Relaxed crystal structures

SrGaRuO5 (C2/c), relaxed in r2SCAN:
{"group": "C2/c", "cell": {"a": 6.774, "b": 9.17, "c": 7.267, "beta": 113.67}, "sites": [["Sr", "4e", 0, 0.1661, 0.25], ["Ru", "4b", 0.5, 0, 0.5], ["Ga", "4e", 0, 0.1915, 0.75], ["O", "4e", 0.5, 0.0577, 0.75], ["O", "8f", 0.1996, 0.0632, 0.9232], ["O", "8f", 0.3998, 0.1987, 0.4048]]}

SrGeRuO5 (C2/c), relaxed in r2SCAN:
{"group": "C2/c", "cell": {"a": 6.83, "b": 9.164, "c": 7.175, "beta": 113.78}, "sites": [["Sr", "4e", 0, 0.1638, 0.25], ["Ru", "4b", 0.5, 0, 0.5], ["Ge", "4e", 0, 0.1903, 0.75], ["O", "4e", 0.5, 0.0543, 0.75], ["O", "8f", 0.1878, 0.0702, 0.9231], ["O", "8f", 0.3936, 0.2061, 0.3933]]}

Sr2AlGeRu2O10 (P2/c), relaxed in r2SCAN:
{"group": "P2/n", "cell": {"a": 6.787, "b": 9.125, "c": 7.195, "beta": 114.04}, "sites": [["Sr", "2f", 0.75, 0.9183, 0.25], ["Sr", "2e", 0.75, 0.5881, 0.75], ["Al", "2e", 0.75, 0.9418, 0.75], ["Ge", "2f", 0.75, 0.5605, 0.25], ["Ru", "4g", 0.2539, 0.7536, 0.5001], ["O", "2f", 0.25, 0.803, 0.75], ["O", "2e", 0.25, 0.6893, 0.25], ["O", "4g", 0.9462, 0.8197, 0.9144], ["O", "4g", 0.5602, 0.6816, 0.0781], ["O", "4g", 0.152, 0.9513, 0.3973], ["O", "4g", 0.3536, 0.5436, 0.6045]]}

Sr2AlGeRu2O10 (Pc), relaxed in r2SCAN+U:
{"group": "Pc", "cell": {"a": 6.796, "b": 9.134, "c": 7.624, "beta": 120.32}, "sites": [["Sr", "2a", 0, 0.0819, 0], ["Sr", "2a", 0.4991, 0.4107, 0.4893], ["Al", "2a", 0.503, 0.0579, 0.4967], ["Ge", "2a", 0.0028, 0.4398, 0.9966], ["Ru", "2a", 0.2564, 0.2461, 0.7469], ["Ru", "2a", 0.7487, 0.2477, 0.2465], ["O", "2a", 0, 0.1918, 0.4989], ["O", "2a", 0.0281, 0.3189, 0.8267], ["O", "2a", 0.2492, 0.4518, 0.6389], ["O", "2a", 0.2587, 0.0536, 0.8538], ["O", "2a", 0.4624, 0.1808, 0.6586], ["O", "2a", 0.5054, 0.3143, 0.9938], ["O", "2a", 0.5265, 0.179, 0.33], ["O", "2a", 0.7482, 0.0454, 0.1451], ["O", "2a", 0.753, 0.4598, 0.3507], ["O", "2a", 0.9929, 0.3197, 0.1713]]}

SrCuRuO5 (C2/c), relaxed in r2SCAN:
{"group": "C2/c", "cell": {"a": 6.538, "b": 9.164, "c": 7.37, "beta": 110.25}, "sites": [["Sr", "4e", 0, 0.1441, 0.25], ["Ru", "4b", 0.5, 0, 0.5], ["Cu", "4c", 0.25, 0.25, 0], ["O", "4e", 0.5, 0.0635, 0.75], ["O", "8f", 0.1976, 0.0584, 0.9554], ["O", "8f", 0.4561, 0.2067, 0.4338]]}

SrMnRuO5 (C2), relaxed in r2SCAN:
{"group": "C2", "cell": {"a": 6.949, "b": 9.278, "c": 7.232, "beta": 118.43}, "sites": [["Sr", "2a", 0, 0, 0], ["Sr", "2b", 0, 0.1885, 0.5], ["Mn", "4c", 0.0055, 0.5863, 0.7792], ["Ru", "4c", 0.2423, 0.8373, 0.7536], ["O", "2a", 0, 0.271, 0], ["O", "2b", 0, 0.9174, 0.5], ["O", "4c", 0.0107, 0.7815, 0.8193], ["O", "4c", 0.0476, 0.4027, 0.3321], ["O", "4c", 0.2109, 0.6356, 0.6753], ["O", "4c", 0.2193, 0.544, 0.1376]]}

Sr2GaRu2VO10 (P1), relaxed in r2SCAN:
{"group": "P1", "cell": {"a": 5.664, "b": 5.8, "c": 7.208, "alpha": 105.25, "beta": 102.01, "gamma": 106.77}, "sites": [["Sr", "1a", 0, 0, 0], ["Sr", "1a", 0.3113, 0.6447, 0.5402], ["Ga", "1a", 0.9605, 0.0044, 0.5106], ["Ru", "1a", 0.645, 0.3047, 0.7683], ["Ru", "1a", 0.6699, 0.3278, 0.2757], ["V", "1a", 0.3478, 0.6361, 0.0298], ["O", "1a", 0.0452, 0.5458, 0.8606], ["O", "1a", 0.2729, 0.0803, 0.7049], ["O", "1a", 0.3637, 0.4466, 0.178], ["O", "1a", 0.4142, 0.9433, 0.1777], ["O", "1a", 0.5617, 0.632, 0.8911], ["O", "1a", 0.6071, 0.3717, 0.5256], ["O", "1a", 0.7069, 0.2595, 0.0179], ["O", "1a", 0.7327, 0.9978, 0.6589], ["O", "1a", 0.917, 0.681, 0.3505], ["O", "1a", 0.9644, 0.2125, 0.3583]]}

SrCaScRuO6 (P21), relaxed in r2SCAN:
{"group": "P2_1", "cell": {"a": 5.545, "b": 5.612, "c": 7.88, "beta": 90.15}, "sites": [["Sr", "2a", 0.7423, 0.028, 0.0003], ["Ca", "2a", 0.757, 0.9509, 0.5001], ["Ru", "2a", 0.2534, -0.004, 0.7448], ["Sc", "2a", 0.7511, 0.4947, 0.7461], ["O", "2a", 0.8105, 0.4858, 0.0096], ["O", "2a", 0.6674, 0.5198, 0.4929], ["O", "2a", 0.4537, 0.2758, 0.7805], ["O", "2a", 0.0502, 0.7149, 0.7042], ["O", "2a", 0.9706, 0.1986, 0.7048], ["O", "2a", 0.5311, 0.7916, 0.7787]]}

SrNdCrRuO6 (P21), relaxed in r2SCAN:
{"group": "P2_1", "cell": {"a": 5.554, "b": 5.529, "c": 7.681, "beta": 89.42}, "sites": [["Sr", "2a", 0.7752, 0.995, 0.2601], ["Nd", "2a", 0.7141, 0.0027, 0.7376], ["Ru", "2a", 0.7513, 0.4984, -0.0004], ["Cr", "2a", 0.7529, 0.4957, 0.4996], ["O", "2a", 0.2413, 0.0665, 0.2499], ["O", "2a", 0.2649, 0.9462, 0.7513], ["O", "2a", 0.0616, 0.6883, 0.0368], ["O", "2a", 0.4445, 0.3066, 0.9749], ["O", "2a", 0.0251, 0.7209, 0.4662], ["O", "2a", 0.4865, 0.2591, 0.5291]]}

SrNdMnRuO6 (P21), relaxed in r2SCAN+U:
{"group": "P2_1", "cell": {"a": 5.648, "b": 5.514, "c": 7.773, "beta": 89.56}, "sites": [["Sr", "2a", 0.7863, 0.993, 0.2581], ["Nd", "2a", 0.6982, 0.0155, 0.7424], ["Ru", "2a", 0.7532, 0.5005, -0.001], ["Mn", "2a", 0.7535, 0.5003, 0.5008], ["O", "2a", 0.238, 0.0878, 0.2443], ["O", "2a", 0.2694, 0.9353, 0.7562], ["O", "2a", 0.0551, 0.6953, 0.044], ["O", "2a", 0.4597, 0.2954, 0.9585], ["O", "2a", 0.0475, 0.7238, 0.46], ["O", "2a", 0.4658, 0.2625, 0.5303]]}
